Relaxed surfaces of TlTbS2 (R-3m)

Miller indices refer to the conventional cell with roughly a = 4.0 Å, c = 22.2 Å. A slab's termination, or an adsorbate's site, needn't be the most stable one. Unless it was free, the lattice is the bulk crystal's, which may come from another functional.

A (0001) slab (8 S, 4 Tb and 4 Tl atoms), relaxed in r2SCAN+rVV10:
16
Lattice="4.0052 0 0 0 6.9371 0 0 0 30.2905" pbc="T T F"
Tl 0 0.111 8.067
S 2.003 5.829 9.882
S 0 2.275 9.955
Tb 0 4.606 11.375
Tb 2.003 1.171 11.451
S 2.003 3.509 12.893
S 0 6.895 12.931
Tl 2.003 5.773 15.102
Tl 0 2.321 15.189
S 2.003 1.198 17.36
S 0 4.584 17.398
Tb 0 6.923 18.839
Tb 2.003 3.488 18.915
S 2.003 5.818 20.336
S 0 2.264 20.408
Tl 2.003 1.045 22.224

A (0001) slab (4 S, 2 Tb and 2 Tl atoms), relaxed in r2SCAN+rVV10 with the first 3 atoms held:
8
Lattice="4.0052 0 0 -2.0026 3.4686 0 0 0 28.0611" pbc="T T F"
Tl 0 0 12.916
S 0 2.312 15.145
Tb 2.003 1.156 16.643
S 0 0 8.071
Tb 0 2.312 9.348
S 2.003 1.156 11.048
S 0 0 18.261
Tl 0 2.312 20.252
